Relaxed structures from a DFT study of gaseous TaCl(OMe); name: chloro(methoxo)tantalum

They can include metastable forms and fragments. An ion may have rearranged or come apart. Learned potentials proposed many of the starting structures.

The neutral form of TaCl(OMe) (1 C, 1 Cl, 3 H, 1 O and 1 Ta atoms, doublet), relaxed in ωB97X-D3(BJ):
7
pbc="F F F"
Ta 0.925 0.94 1.434
Cl 2.038 2.052 3.111
C -0.622 -0.629 -0.955
O 0.045 0.049 0.08
H -0.056 -1.521 -1.23
H -1.619 -0.92 -0.617
H -0.71 0.029 -1.823

The cation of TaCl(OMe) (1 C, 1 Cl, 3 H, 1 O and 1 Ta atoms, charge +1, triplet), relaxed in ωB97X-D3(BJ):
7
pbc="F F F"
Ta 0.985 1.654 0.834
Cl 0.972 1.479 3.054
C -0.434 -0.699 -0.809
O 0.25 0.454 -0.273
H 0.104 -1.589 -0.488
H -1.453 -0.694 -0.425
H -0.424 -0.605 -1.893

The anion of TaCl(OMe) (1 C, 1 Cl, 3 H, 1 O and 1 Ta atoms, charge -1, triplet), relaxed in ωB97X-D3(BJ):
7
pbc="F F F"
Ta 0.877 0.965 1.471
Cl 1.978 2.131 3.231
C -0.589 -0.64 -0.972
O 0.019 0.039 0.065
H -0.081 -1.594 -1.165
H -1.64 -0.855 -0.734
H -0.563 -0.046 -1.896
